Relaxed structures from a DFT study of the reaction O-Mo(NMe2)3* + H2O → O-Mo(NMe2)2(OH)* + HNMe2 (co-reactant's ligand exchange; following O-H* + Mo(NMe2)4 → O-Mo(NMe2)3* + HNMe2; the grafted Mo is bonded to one O of the surface) on α-cristobalite SiO2(101) with 4.9 single silanols per nm²

They can include metastable forms and reference structures, such as a clean host or a free molecule. Learned potentials proposed many of the starting structures, and made any amorphous part.

A slab (C6H33MoN3O64Si32), relaxed in r2SCAN+rVV10 with the first 40 atoms held:
139
Lattice="12.8567 0 0 -2.0524 12.6918 0 0 0 25" pbc="T T F"
H 7.08 2.814 6
H 3.353 5.987 6
H -0.375 9.16 6
H 8.755 12.333 6
H 1.73 0.184 6.474
H 10.859 3.357 6.474
H 7.132 6.53 6.474
H 3.405 9.703 6.474
O 5.86 1.102 7.332
O 2.133 4.275 7.332
O 11.262 7.448 7.332
O 7.535 10.621 7.332
Si 6.589 2.542 7.355
Si 2.862 5.715 7.355
Si -0.866 8.888 7.355
Si 8.264 12.061 7.355
Si 2.254 0.295 7.843
O 9.267 0.518 7.774
Si 11.383 3.467 7.843
O 5.539 3.691 7.774
Si 7.656 6.64 7.843
O 1.812 6.864 7.774
Si 3.929 9.813 7.843
O 10.941 10.037 7.774
O 0 2.816 7.898
O 9.129 5.989 7.898
O 5.402 9.162 7.898
O 1.675 12.335 7.898
Si 5.232 0.017 8.345
O 2.383 1.84 8.29
Si 1.505 3.19 8.345
O 11.512 5.013 8.29
Si 10.634 6.363 8.345
O 7.785 8.186 8.29
Si 6.907 9.536 8.345
O 4.058 11.358 8.29
O 7.806 2.577 8.414
O 4.078 5.75 8.414
O 0.351 8.923 8.414
O 9.481 12.096 8.414
Si 10.776 11.238 8.85
Si 9.107 1.72 8.853
O 10.407 2.677 8.863
Si 5.376 4.891 8.857
O 6.681 5.845 8.865
Si 1.651 8.068 8.857
O 2.957 9.017 8.863
O -0.775 12.19 8.865
O 5.282 0.643 9.828
O 1.519 3.83 9.825
O 10.661 6.999 9.826
O 6.927 10.172 9.824
O 10.534 10.666 10.339
O 8.93 1.154 10.356
O 5.176 4.329 10.363
O 1.457 7.531 10.372
O 0.067 2.159 11.245
O 9.181 5.336 11.223
O 5.475 8.495 11.236
O 1.742 11.669 11.204
Si 4.599 0.38 11.263
Si 0.855 3.575 11.267
Si 9.973 6.749 11.256
Si 6.249 9.921 11.26
O 3.584 1.604 11.559
O -0.156 4.788 11.612
O 8.953 7.955 11.584
O 5.226 11.123 11.591
Si 9.382 1.367 11.897
Si 5.627 4.519 11.909
Si 1.901 7.75 11.916
Si 11.041 10.856 11.864
O -0.348 10.225 12.033
O 10.854 0.767 12.17
O 7.111 3.936 12.152
O 3.373 7.141 12.177
O 9.488 2.934 12.281
O 5.718 6.082 12.31
O -1.695 12.417 12.262
O 5.74 0.384 12.411
Si 12.409 1.118 12.386
O 2.021 3.584 12.387
Si 8.658 4.312 12.375
O 11.123 6.759 12.397
Si 4.928 7.486 12.389
O 1.998 9.298 12.355
O 7.409 9.94 12.388
Si 1.166 10.7 12.383
Si 3.329 2.69 12.731
Si 8.726 9.073 12.734
O 8.32 0.583 12.824
O 4.592 3.7 12.85
Si -0.401 5.913 12.751
O 0.852 6.932 12.848
O 9.998 10.068 12.828
Si 5.03 12.235 12.76
O -0.185 1.797 13.848
O 8.887 5.028 13.826
O 5.168 8.204 13.839
O 1.308 11.476 13.775
H 3.196 0.957 14.139
H 0.738 1.77 14.143
O 2.959 1.899 14.107
H 6.087 8.235 14.142
H 9.789 4.979 14.17
O -0.731 5.195 14.178
H 8.682 7.42 14.247
O 8.392 8.335 14.15
H 4.782 10.541 14.184
O 4.888 11.5 14.199
H -0.386 4.305 14.312
H 11.161 8.737 14.741
H 1.879 8.375 15.058
H 5.246 0.175 15.341
H -0.147 8.08 15.29
H 10.513 10.973 15.308
C -0.961 8.754 15.554
Mo 1.353 10.669 15.633
H 3.458 7.955 15.668
N -0.479 10.108 15.787
C 2.461 8.266 15.996
C -1.585 11.001 16.1
H 4.44 1.506 16.198
H -1.229 12.026 16.2
C 4.789 0.472 16.286
H 11.409 8.358 16.455
H 1.99 7.461 16.57
N 1.631 12.268 16.62
N 2.492 9.525 16.718
H 4.603 9.78 16.787
H 10.782 10.706 17.039
H 5.565 0.441 17.061
C 3.716 9.783 17.44
H 2.613 0.954 17.803
H 3.653 10.755 17.929
C 1.003 12.643 17.875
H 0.224 11.927 18.131
H 3.875 9.022 18.214
H 1.74 12.666 18.688

A slab (C6H33MoN3O64Si32), relaxed in r2SCAN+rVV10 with the first 40 atoms held:
139
Lattice="12.8567 0 0 -2.0524 12.6918 0 0 0 25" pbc="T T F"
H 7.08 2.814 6
H 3.353 5.987 6
H -0.375 9.16 6
H 8.755 12.333 6
H 1.73 0.184 6.474
H 10.859 3.357 6.474
H 7.132 6.53 6.474
H 3.405 9.703 6.474
O 5.86 1.102 7.332
O 2.133 4.275 7.332
O 11.262 7.448 7.332
O 7.535 10.621 7.332
Si 6.589 2.542 7.355
Si 2.862 5.715 7.355
Si -0.866 8.888 7.355
Si 8.264 12.061 7.355
Si 2.254 0.295 7.843
O 9.267 0.518 7.774
Si 11.383 3.467 7.843
O 5.539 3.691 7.774
Si 7.656 6.64 7.843
O 1.812 6.864 7.774
Si 3.929 9.813 7.843
O 10.941 10.037 7.774
O 0 2.816 7.898
O 9.129 5.989 7.898
O 5.402 9.162 7.898
O 1.675 12.335 7.898
Si 5.232 0.017 8.345
O 2.383 1.84 8.29
Si 1.505 3.19 8.345
O 11.512 5.013 8.29
Si 10.634 6.363 8.345
O 7.785 8.186 8.29
Si 6.907 9.536 8.345
O 4.058 11.358 8.29
O 7.806 2.577 8.414
O 4.078 5.75 8.414
O 0.351 8.923 8.414
O 9.481 12.096 8.414
Si 10.775 11.238 8.847
Si 9.107 1.72 8.852
O 10.408 2.677 8.863
Si 5.377 4.892 8.854
O 6.681 5.846 8.864
Si 1.65 8.067 8.86
O 2.955 9.018 8.862
O -0.774 12.188 8.866
O 5.259 0.616 9.844
O 1.531 3.827 9.827
O 10.665 7.002 9.824
O 6.937 10.173 9.823
O 10.512 10.667 10.332
O 8.928 1.156 10.354
O 5.184 4.325 10.357
O 1.464 7.527 10.374
O 0.097 2.129 11.223
O 9.196 5.321 11.21
O 5.453 8.51 11.217
Si 4.598 0.372 11.295
Si 0.865 3.557 11.266
Si 9.981 6.738 11.253
Si 6.249 9.924 11.253
O 1.728 11.67 11.289
O 3.602 1.609 11.603
O -0.164 4.754 11.61
O 8.948 7.932 11.586
O 5.243 11.139 11.58
Si 9.392 1.364 11.892
Si 5.646 4.534 11.896
Si 1.904 7.733 11.923
Si 11.027 10.835 11.854
O -0.37 10.182 11.993
O 10.865 0.76 12.148
O 7.123 3.936 12.145
O 3.383 7.135 12.18
O 9.502 2.929 12.282
O 5.748 6.101 12.276
O -1.693 12.391 12.273
O 5.75 0.38 12.434
Si 12.422 1.101 12.367
O 2.019 3.571 12.4
Si 8.671 4.307 12.368
O 11.132 6.744 12.392
Si 4.938 7.492 12.375
O 1.989 9.28 12.368
O 7.399 9.917 12.391
Si 1.125 10.656 12.414
Si -0.399 5.887 12.746
Si 8.719 9.051 12.734
O 8.335 0.584 12.825
Si 3.351 2.718 12.753
O 4.601 3.742 12.845
O 0.863 6.89 12.84
O 9.986 10.05 12.817
Si 5.045 12.234 12.763
O -0.183 1.804 13.821
O 8.901 5.031 13.816
O 5.205 8.203 13.824
O 1.179 11.39 13.839
H 0.732 1.774 14.135
H 6.122 8.175 14.135
O 3.016 1.977 14.167
H 9.805 4.981 14.159
O -0.738 5.164 14.169
H 8.684 7.399 14.244
O 8.391 8.313 14.152
H 4.994 10.518 14.179
O 4.902 11.477 14.189
H 3.378 1.087 14.278
H -0.405 4.267 14.291
H 2.587 7.672 14.947
H 3.11 9.343 15.124
H 10.006 10.765 15.323
H 11.096 9.376 15.445
C 2.577 8.53 15.63
Mo 0.887 10.809 15.707
H 12.813 0.248 15.839
N 1.214 8.935 15.945
C 10.783 10.296 15.937
H 0.365 7.013 16.04
N -0.935 11.188 16.115
H 3.553 11.932 16.117
H 3.145 8.254 16.529
C -1.387 12.508 16.554
H 1.516 0.49 16.664
C 0.493 7.905 16.667
H 10.332 10.046 16.908
H -0.49 8.267 16.96
C 3.163 12.059 17.128
N 1.751 11.722 17.181
H 5.374 0.415 17.418
H -1.901 12.439 17.522
H 1.036 7.599 17.573
H 3.756 11.436 17.813
C 1.236 11.81 18.539
H 0.187 11.521 18.57
H 3.38 0.143 18.923
H 1.795 11.155 19.221

A slab (C6H33MoN3O64Si32), relaxed in r2SCAN+rVV10 with the first 40 atoms held:
139
Lattice="12.8567 0 0 -2.0524 12.6918 0 0 0 25" pbc="T T F"
H 7.08 2.814 6
H 3.353 5.987 6
H -0.375 9.16 6
H 8.755 12.333 6
H 1.73 0.184 6.474
H 10.859 3.357 6.474
H 7.132 6.53 6.474
H 3.405 9.703 6.474
O 5.86 1.102 7.332
O 2.133 4.275 7.332
O 11.262 7.448 7.332
O 7.535 10.621 7.332
Si 6.589 2.542 7.355
Si 2.862 5.715 7.355
Si -0.866 8.888 7.355
Si 8.264 12.061 7.355
Si 2.254 0.295 7.843
O 9.267 0.518 7.774
Si 11.383 3.467 7.843
O 5.539 3.691 7.774
Si 7.656 6.64 7.843
O 1.812 6.864 7.774
Si 3.929 9.813 7.843
O 10.941 10.037 7.774
O 0 2.816 7.898
O 9.129 5.989 7.898
O 5.402 9.162 7.898
O 1.675 12.335 7.898
Si 5.232 0.017 8.345
O 2.383 1.84 8.29
Si 1.505 3.19 8.345
O 11.512 5.013 8.29
Si 10.634 6.363 8.345
O 7.785 8.186 8.29
Si 6.907 9.536 8.345
O 4.058 11.358 8.29
O 7.806 2.577 8.414
O 4.078 5.75 8.414
O 0.351 8.923 8.414
O 9.481 12.096 8.414
Si 9.1 1.72 8.847
O 10.409 2.67 8.866
Si 5.378 4.892 8.853
O 6.682 5.846 8.864
Si 1.652 8.069 8.853
O 2.957 9.018 8.863
Si 10.776 11.239 8.854
O -0.775 12.191 8.864
O 5.277 0.644 9.829
O 1.527 3.792 9.844
O 10.676 6.981 9.836
O 6.946 10.18 9.819
O 8.847 1.163 10.339
O 10.547 10.676 10.35
O 5.186 4.325 10.353
O 1.471 7.517 10.364
O 9.261 5.251 11.221
O 5.529 8.461 11.203
O 1.767 11.659 11.213
Si 4.624 0.37 11.279
O 0.104 2.129 11.318
Si 0.911 3.532 11.309
Si 10.015 6.683 11.271
Si 6.286 9.894 11.255
O 3.615 1.586 11.615
O 8.975 7.863 11.627
O 5.246 11.07 11.609
O -0.101 4.75 11.655
O 10.855 0.649 11.947
Si 9.385 1.299 11.855
Si 5.681 4.507 11.884
Si 1.961 7.736 11.893
Si 11.065 10.826 11.878
O -0.317 10.204 12.015
O 7.158 3.884 12.086
O 3.431 7.115 12.132
O 9.537 2.851 12.314
O 5.802 6.069 12.288
O 2.048 9.282 12.332
O -1.699 12.372 12.342
O 5.786 0.357 12.405
Si 12.361 1.05 12.377
O 2.078 3.55 12.425
Si 8.701 4.234 12.36
O 11.164 6.682 12.417
Si 4.987 7.458 12.36
O 7.454 9.898 12.372
Si 1.197 10.673 12.378
Si 8.755 9.018 12.743
O 8.367 0.514 12.827
Si 3.409 2.687 12.786
O 4.649 3.728 12.845
Si -0.324 5.902 12.766
O 0.925 6.921 12.846
O 10.042 9.991 12.824
Si 5.055 12.19 12.769
O 8.878 4.956 13.818
O 5.204 8.182 13.81
O 1.333 11.417 13.784
O 12.448 1.636 13.888
H 12.109 2.522 14.041
H 6.119 8.215 14.127
H 3.144 1.011 14.23
O 3.232 1.975 14.223
H 9.745 4.876 14.23
O -0.591 5.22 14.232
O 8.399 8.315 14.172
H 4.784 10.506 14.195
O 4.906 11.463 14.211
H 8.686 7.401 14.286
H 11.194 8.689 14.71
H 0.181 5.029 14.77
H 1.936 8.397 15.046
H -0.099 8.07 15.257
H 10.481 10.88 15.314
H 5.354 0.035 15.504
C -0.93 8.722 15.525
Mo 1.352 10.662 15.646
H 3.511 8.016 15.693
N -0.477 10.083 15.768
C 2.492 8.273 15.998
C -1.6 10.951 16.086
H -1.275 11.989 16.143
H 4.552 1.425 16.255
C 4.838 0.379 16.403
H 11.448 8.307 16.423
H 2.038 7.42 16.519
N 1.611 12.241 16.664
N 2.442 9.494 16.778
H 4.538 9.833 16.934
H 10.797 10.669 17.045
H 5.543 0.329 17.242
C 3.63 9.757 17.555
H 2.567 0.987 17.745
C 0.912 12.663 17.866
H 3.51 10.691 18.103
H 0.092 11.982 18.081
H 3.799 8.956 18.286
H 1.594 12.675 18.726

A slab (C6H33MoN3O64Si32), relaxed in r2SCAN+rVV10 with the first 40 atoms held:
139
Lattice="12.8567 0 0 -2.0524 12.6918 0 0 0 25" pbc="T T F"
H 7.08 2.814 6
H 3.353 5.987 6
H -0.375 9.16 6
H 8.755 12.333 6
H 1.73 0.184 6.474
H 10.859 3.357 6.474
H 7.132 6.53 6.474
H 3.405 9.703 6.474
O 5.86 1.102 7.332
O 2.133 4.275 7.332
O 11.262 7.448 7.332
O 7.535 10.621 7.332
Si 6.589 2.542 7.355
Si 2.862 5.715 7.355
Si -0.866 8.888 7.355
Si 8.264 12.061 7.355
Si 2.254 0.294 7.843
O 9.266 0.518 7.774
Si 11.383 3.467 7.843
O 5.539 3.691 7.774
Si 7.656 6.64 7.843
O 1.812 6.864 7.774
Si 3.929 9.813 7.843
O 10.942 10.037 7.774
O 0 2.816 7.898
O 9.129 5.989 7.898
O 5.402 9.162 7.898
O 1.675 12.335 7.898
Si 5.232 0.017 8.345
O 2.383 1.84 8.29
Si 1.505 3.19 8.345
O 11.512 5.013 8.29
Si 10.634 6.363 8.345
O 7.785 8.186 8.29
Si 6.907 9.536 8.345
O 4.058 11.358 8.29
O 7.806 2.577 8.414
O 4.078 5.75 8.414
O 0.351 8.923 8.414
O 9.48 12.096 8.414
Si 10.776 11.239 8.849
Si 9.109 1.72 8.853
O 10.408 2.678 8.864
Si 5.376 4.891 8.859
O 6.681 5.845 8.864
Si 1.649 8.064 8.854
O 2.954 9.017 8.864
O -0.774 12.19 8.865
O 5.234 0.643 9.84
O 1.523 3.858 9.805
O 10.668 7.003 9.824
O 6.951 10.162 9.827
O 10.538 10.671 10.342
O 8.945 1.154 10.358
O 5.183 4.335 10.368
O 1.447 7.49 10.352
O 0.134 2.132 11.21
Si 0.873 3.576 11.245
O 9.201 5.329 11.217
O 5.483 8.488 11.23
O 1.76 11.654 11.247
Si 4.601 0.377 11.306
Si 9.991 6.743 11.257
Si 6.272 9.906 11.26
O -0.183 4.749 11.599
O 8.969 7.946 11.593
O 5.259 11.119 11.574
O 3.591 1.576 11.702
Si 9.418 1.367 11.894
Si 5.652 4.523 11.91
Si 1.914 7.686 11.89
Si 11.054 10.848 11.864
O -0.342 10.195 12.025
O 7.133 3.929 12.142
O 3.393 7.081 12.119
O 10.898 0.781 12.159
O 9.512 2.932 12.284
O 2.054 3.635 12.337
O 5.761 6.087 12.315
O 2.023 9.239 12.302
O -1.668 12.404 12.278
O 5.783 0.372 12.414
Si 12.458 1.123 12.371
Si 8.679 4.308 12.369
O 11.141 6.749 12.396
Si 4.931 7.47 12.372
O 7.421 9.916 12.399
Si 1.185 10.623 12.366
Si -0.397 5.876 12.742
Si 8.747 9.06 12.747
Si 5.074 12.226 12.746
O 8.367 0.57 12.825
Si 3.329 2.745 12.798
O 0.874 6.871 12.831
O 10.012 10.066 12.833
O 4.627 3.717 12.868
O -0.126 1.842 13.811
O 8.906 5.026 13.821
O 5.115 8.202 13.825
O 1.336 11.331 13.789
H 0.813 1.896 14.066
H 4.861 10.503 14.123
O 2.832 2.173 14.222
H 9.813 4.982 14.157
O -0.738 5.151 14.163
H 8.701 7.394 14.236
H 6.015 8.197 14.178
O 8.447 8.322 14.169
O 4.944 11.464 14.176
H -0.406 4.253 14.281
H 3.22 1.465 14.808
H 10.389 11.517 15.041
H 11.232 9.249 15.077
H 5.587 0.021 15.579
Mo 1.159 11.409 15.703
H 0.524 0.123 15.8
H 5.354 1.748 15.837
C -1.831 11.774 15.896
H -0.157 8.866 16.004
C -1.043 9.502 15.97
N -0.66 10.915 15.958
H 3.793 10.151 16.063
N 3.649 0.548 16.249
C 5.101 0.755 16.231
H 11.192 9.277 16.846
H 10.419 11.663 16.805
H 3.163 2.445 17.032
H 3.341 8.696 16.964
C 3.319 9.793 16.977
N 1.955 10.284 17.057
H 5.534 0.662 17.235
H 1.924 1.195 17.245
C 2.997 1.382 17.248
H 3.918 10.13 17.834
H 3.387 1.177 18.253
C 1.329 9.913 18.319
H 1.305 8.821 18.433
H 0.309 10.291 18.365
H 1.889 10.319 19.171

A slab (C6H35MoN3O65Si32), relaxed in r2SCAN+rVV10 with the first 40 atoms held:
142
Lattice="12.8567 0 0 -2.0524 12.6918 0 0 0 27.5" pbc="T T F"
H 7.08 2.814 6
H 3.353 5.987 6
H -0.375 9.16 6
H 8.755 12.333 6
H 1.73 0.184 6.474
H 10.859 3.357 6.474
H 7.132 6.53 6.474
H 3.405 9.703 6.474
O 5.86 1.102 7.332
O 2.133 4.275 7.332
O 11.262 7.448 7.332
O 7.535 10.621 7.332
Si 6.589 2.542 7.355
Si 2.862 5.715 7.355
Si -0.866 8.888 7.355
Si 8.264 12.061 7.355
Si 2.254 0.294 7.843
O 9.266 0.518 7.774
Si 11.383 3.467 7.843
O 5.539 3.691 7.774
Si 7.656 6.64 7.843
O 1.812 6.864 7.774
Si 3.929 9.813 7.843
O 10.942 10.037 7.774
O 0 2.816 7.898
O 9.129 5.989 7.898
O 5.402 9.162 7.898
O 1.675 12.335 7.898
Si 5.232 0.017 8.345
O 2.383 1.84 8.29
Si 1.505 3.19 8.345
O 11.512 5.013 8.29
Si 10.634 6.363 8.345
O 7.785 8.186 8.29
Si 6.907 9.536 8.345
O 4.058 11.358 8.29
O 7.806 2.577 8.414
O 4.078 5.75 8.414
O 0.351 8.923 8.414
O 9.48 12.096 8.414
Si 9.11 1.724 8.842
O 10.408 2.68 8.863
Si 5.376 4.89 8.856
O 6.678 5.848 8.864
Si 1.648 8.068 8.856
O 2.958 9.013 8.864
Si 10.778 11.236 8.857
O -0.776 12.192 8.864
O 5.271 0.617 9.84
O 1.544 3.847 9.817
O 10.669 7.012 9.819
O 6.896 10.151 9.839
O 8.944 1.155 10.342
O 5.186 4.307 10.354
O 1.431 7.52 10.36
O 10.554 10.676 10.354
O 0.126 2.138 11.197
O 9.127 5.397 11.198
Si 9.967 6.78 11.244
Si 4.596 0.367 11.285
Si 0.883 3.57 11.256
Si 6.253 9.957 11.302
O 1.771 11.649 11.306
O 5.453 8.549 11.36
O 3.585 1.599 11.563
O -0.165 4.752 11.598
O 8.977 8.009 11.568
O 5.271 11.199 11.632
Si 9.447 1.432 11.853
Si 5.642 4.506 11.897
Si 1.888 7.721 11.901
Si 11.08 10.853 11.881
O -0.322 10.208 12.049
O 10.898 0.799 12.136
O 7.127 3.92 12.148
O 3.354 7.069 12.112
O 9.559 3.004 12.195
Si 8.667 4.342 12.344
O 5.736 6.077 12.266
O -1.659 12.42 12.273
O 5.761 0.434 12.419
Si 12.459 1.128 12.357
O 2.036 3.582 12.39
O 11.111 6.734 12.389
Si 4.888 7.443 12.406
O 2.017 9.253 12.363
O 7.437 9.992 12.403
Si 1.188 10.664 12.487
Si 3.343 2.686 12.737
Si -0.414 5.88 12.732
Si 8.746 9.105 12.738
Si 5.088 12.362 12.741
O 8.38 0.7 12.817
O 4.608 3.696 12.846
O 0.841 6.892 12.827
O 10.02 10.09 12.85
O -0.163 1.856 13.801
O 8.908 5.024 13.809
O 5.001 8.021 13.931
O 1.322 11.376 13.897
H 0.747 1.811 14.132
O 2.99 1.897 14.118
H 9.82 4.989 14.131
O 8.384 8.344 14.134
H 3.24 0.957 14.162
O -0.747 5.155 14.157
H 8.699 7.439 14.241
O 4.998 11.692 14.229
H -0.43 4.249 14.262
H 5.893 8.188 14.26
H 5.706 11.916 14.837
H 3.635 9.106 14.872
H 3.775 10.628 14.897
H 0.727 8.178 15
H 10.545 11.896 14.966
O 3.29 9.895 15.318
H 2.923 12.636 15.326
H 10.113 9.63 15.484
H -0.778 12.636 15.467
H 1.936 7.125 15.724
Mo 1.042 10.306 15.749
C -1.512 11.87 15.716
N -0.878 10.567 15.761
H 11.435 8.538 15.908
C 1.06 7.741 15.975
C 11.021 9.53 16.087
H 0.246 7.085 16.302
C 4.71 0.081 16.372
H 4.378 1.117 16.514
H 10.894 12.124 16.688
N 1.617 11.832 16.755
N 1.367 8.799 16.913
H 3.561 12.633 16.984
H 10.729 9.587 17.146
H 3.329 8.149 17.374
C 2.407 8.488 17.866
H 2.687 0.482 18.064
C 1.07 12.164 18.061
H 0.299 11.444 18.335
H 2.637 9.379 18.45
H 2.081 7.696 18.552
H 1.852 12.146 18.833

A slab (C6H35MoN3O65Si32), relaxed in r2SCAN+rVV10 with the first 40 atoms held:
142
Lattice="12.8567 0 0 -2.0524 12.6918 0 0 0 27.5" pbc="T T F"
H 7.08 2.814 6
H 3.353 5.987 6
H -0.375 9.16 6
H 8.755 12.333 6
H 1.73 0.184 6.474
H 10.859 3.357 6.474
H 7.132 6.53 6.474
H 3.405 9.703 6.474
O 5.86 1.102 7.332
O 2.133 4.275 7.332
O 11.262 7.448 7.332
O 7.535 10.621 7.332
Si 6.589 2.542 7.355
Si 2.862 5.715 7.355
Si -0.866 8.888 7.355
Si 8.264 12.061 7.355
Si 2.254 0.294 7.843
O 9.266 0.518 7.774
Si 11.383 3.467 7.843
O 5.539 3.691 7.774
Si 7.656 6.64 7.843
O 1.812 6.864 7.774
Si 3.929 9.813 7.843
O 10.942 10.037 7.774
O 0 2.816 7.898
O 9.129 5.989 7.898
O 5.402 9.162 7.898
O 1.675 12.335 7.898
Si 5.232 0.017 8.345
O 2.383 1.84 8.29
Si 1.505 3.19 8.345
O 11.512 5.013 8.29
Si 10.634 6.363 8.345
O 7.785 8.186 8.29
Si 6.907 9.536 8.345
O 4.058 11.358 8.29
O 7.806 2.577 8.414
O 4.078 5.75 8.414
O 0.351 8.923 8.414
O 9.48 12.096 8.414
Si 9.11 1.724 8.842
O 10.409 2.68 8.863
Si 5.377 4.89 8.854
O 6.677 5.849 8.864
Si 1.648 8.066 8.855
O 2.956 9.016 8.864
Si 10.779 11.238 8.85
O -0.774 12.192 8.864
O 1.541 3.849 9.816
O 10.664 7.016 9.818
O 6.899 10.156 9.839
O 5.25 0.6 9.852
O 8.95 1.148 10.341
O 5.195 4.294 10.346
O 10.558 10.669 10.342
O 1.436 7.503 10.353
O 0.166 2.115 11.202
O 9.159 5.365 11.188
Si 9.975 6.762 11.246
Si 4.604 0.365 11.313
Si 0.889 3.564 11.258
O 5.443 8.542 11.323
Si 6.255 9.944 11.302
O 1.775 11.648 11.37
O 3.598 1.595 11.618
O -0.178 4.724 11.609
O 8.962 7.968 11.589
O 5.278 11.183 11.66
Si 9.47 1.411 11.849
Si 5.673 4.504 11.88
Si 1.902 7.679 11.895
Si 11.084 10.833 11.865
O -0.32 10.175 12.034
O 10.925 0.778 12.115
O 7.151 3.903 12.13
O 3.374 7.038 12.093
O 9.582 2.98 12.2
O 5.779 6.079 12.227
Si 8.692 4.32 12.34
O -1.637 12.393 12.278
O 5.78 0.428 12.434
Si 12.484 1.104 12.355
O 2.051 3.602 12.382
O 11.124 6.732 12.384
Si 4.908 7.428 12.375
O 2.031 9.216 12.352
O 7.429 9.951 12.414
Si 1.187 10.604 12.487
Si -0.413 5.865 12.739
Si 8.749 9.078 12.748
O 8.412 0.673 12.817
Si 3.36 2.723 12.753
O 4.633 3.72 12.842
O 0.859 6.852 12.818
O 10.019 10.069 12.816
Si 5.105 12.355 12.762
O -0.144 1.822 13.804
O 8.925 5.004 13.802
O 5.031 8.004 13.897
O 1.282 11.25 13.939
H 0.772 1.816 14.123
H 9.834 4.969 14.133
O 2.99 2.006 14.169
O -0.768 5.15 14.162
H 5.921 8.128 14.25
O 8.43 8.356 14.172
H 3.335 1.118 14.325
H -0.42 4.261 14.302
H 8.764 7.461 14.301
O 5.001 11.733 14.273
H 3.635 9.051 14.813
H 5.801 11.808 14.799
H 3.886 10.56 14.921
H 2.391 7.635 14.973
H 10.462 11.109 15.09
O 3.336 9.842 15.281
H 11.21 9.528 15.369
H 0.688 0.389 15.796
H 1.27 6.558 15.766
Mo 1.202 10.486 15.805
C 11.028 10.507 15.811
C 1.839 7.485 15.898
N 0.921 8.588 16.167
N -0.574 11.155 16.158
H 4.005 11.724 16.641
C -0.835 12.525 16.58
H -0.719 7.349 16.687
H 2.553 7.326 16.717
H 10.387 10.38 16.697
H 2.15 0.346 16.814
C -0.077 8.124 17.129
N 2.067 11.313 17.357
H -0.702 8.944 17.472
H -1.479 12.549 17.471
C 3.484 11.556 17.578
H 0.41 7.677 18.007
H 3.974 10.727 18.11
H 3.61 12.458 18.191
H 0.317 11.163 18.529
C 1.371 11.41 18.637
H 1.453 12.422 19.058
H 1.808 10.718 19.371

A slab (C6H35MoN3O65Si32), relaxed in r2SCAN+rVV10 with the first 40 atoms held:
142
Lattice="12.8567 0 0 -2.0524 12.6918 0 0 0 27.5" pbc="T T F"
H 7.08 2.814 6
H 3.353 5.987 6
H -0.375 9.16 6
H 8.755 12.333 6
H 1.73 0.184 6.474
H 10.859 3.357 6.474
H 7.132 6.53 6.474
H 3.405 9.703 6.474
O 5.86 1.102 7.332
O 2.133 4.275 7.332
O 11.262 7.448 7.332
O 7.535 10.621 7.332
Si 6.589 2.542 7.355
Si 2.862 5.715 7.355
Si -0.866 8.888 7.355
Si 8.264 12.061 7.355
Si 2.254 0.294 7.843
O 9.266 0.518 7.774
Si 11.383 3.467 7.843
O 5.539 3.691 7.774
Si 7.656 6.64 7.843
O 1.812 6.864 7.774
Si 3.929 9.813 7.843
O 10.942 10.037 7.774
O 0 2.816 7.898
O 9.129 5.989 7.898
O 5.402 9.162 7.898
O 1.675 12.335 7.898
Si 5.232 0.017 8.345
O 2.383 1.84 8.29
Si 1.505 3.19 8.345
O 11.512 5.013 8.29
Si 10.634 6.363 8.345
O 7.785 8.186 8.29
Si 6.907 9.536 8.345
O 4.058 11.358 8.29
O 7.806 2.577 8.414
O 4.078 5.75 8.414
O 0.351 8.923 8.414
O 9.48 12.096 8.414
Si 9.101 1.719 8.845
Si 5.382 4.894 8.842
Si 10.775 11.239 8.85
O 10.409 2.669 8.866
O 6.681 5.852 8.863
Si 1.65 8.064 8.859
O 2.953 9.018 8.863
O -0.774 12.189 8.867
O 5.25 0.62 9.847
O 1.556 3.788 9.848
O 10.688 7.015 9.817
O 6.929 10.19 9.819
O 8.852 1.15 10.331
O 5.219 4.299 10.333
O 10.521 10.683 10.345
O 1.473 7.48 10.358
O 9.305 5.28 11.199
O 5.492 8.508 11.21
Si 4.639 0.354 11.32
O 0.138 2.085 11.254
Si 0.917 3.503 11.3
Si 10.047 6.717 11.26
Si 6.282 9.92 11.268
O 1.796 11.641 11.314
O 8.993 7.881 11.621
O 3.64 1.579 11.687
O -0.107 4.7 11.652
O 5.273 11.112 11.664
Si 9.417 1.319 11.835
Si 5.752 4.533 11.84
O 10.876 0.639 11.92
Si 1.963 7.671 11.895
Si 11.068 10.803 11.86
O -0.32 10.168 11.956
O 7.218 3.907 12.081
O 3.447 7.065 12.113
O 9.599 2.874 12.242
O 5.863 6.099 12.196
Si 12.375 1.049 12.34
Si 8.77 4.255 12.339
Si 4.994 7.454 12.34
O 2.045 9.221 12.312
O -1.677 12.355 12.348
O 5.814 0.393 12.434
O 2.067 3.501 12.449
O 11.215 6.735 12.378
O 7.464 9.899 12.372
Si 1.185 10.6 12.417
Si 8.763 9.022 12.747
O 8.402 0.578 12.84
Si 3.46 2.753 12.778
O 4.705 3.776 12.809
Si -0.337 5.857 12.763
O 0.944 6.838 12.845
O 10.051 9.998 12.836
Si 5.098 12.247 12.811
O 12.435 1.765 13.796
O 8.98 4.953 13.8
O 5.219 8.105 13.812
O 1.213 11.258 13.853
H 9.883 4.922 14.145
H 6.135 8.173 14.117
H -0.54 12.512 14.072
O -0.708 5.158 14.19
O 8.412 8.313 14.173
O 3.325 2.148 14.301
H -0.38 4.261 14.325
H 8.716 7.406 14.294
O 4.993 11.604 14.291
H 4.65 10.709 14.374
H 0.101 1.273 14.46
H 3.04 9.514 14.629
H 4.15 1.834 14.684
H 2.173 0.944 14.847
H 11.179 8.666 14.889
O 1.498 0.239 14.951
H 2.948 8.009 15.541
H -0.065 8.343 15.553
C 3.049 9.1 15.637
H 10.002 10.74 15.554
C -1.031 8.798 15.765
Mo 0.813 11.107 15.846
H 4.031 9.28 16.101
N -0.875 10.219 16.082
N 1.969 9.673 16.413
C 10.699 10.822 16.398
H 11.361 8.268 16.607
H 10.826 11.873 16.648
H 3.443 12.06 16.582
H 5.201 1.077 16.927
N 1.431 12.53 17.013
C 4.911 0.051 17.201
H 10.241 10.308 17.253
H 2.88 1.822 17.423
H 1.624 0.58 17.609
H 1.703 7.969 17.64
C 2.684 0.79 17.749
C 1.88 9.051 17.724
H 2.81 9.185 18.294
H 1.06 9.49 18.294
H 3.147 12.594 18.25
H 2.908 0.742 18.824
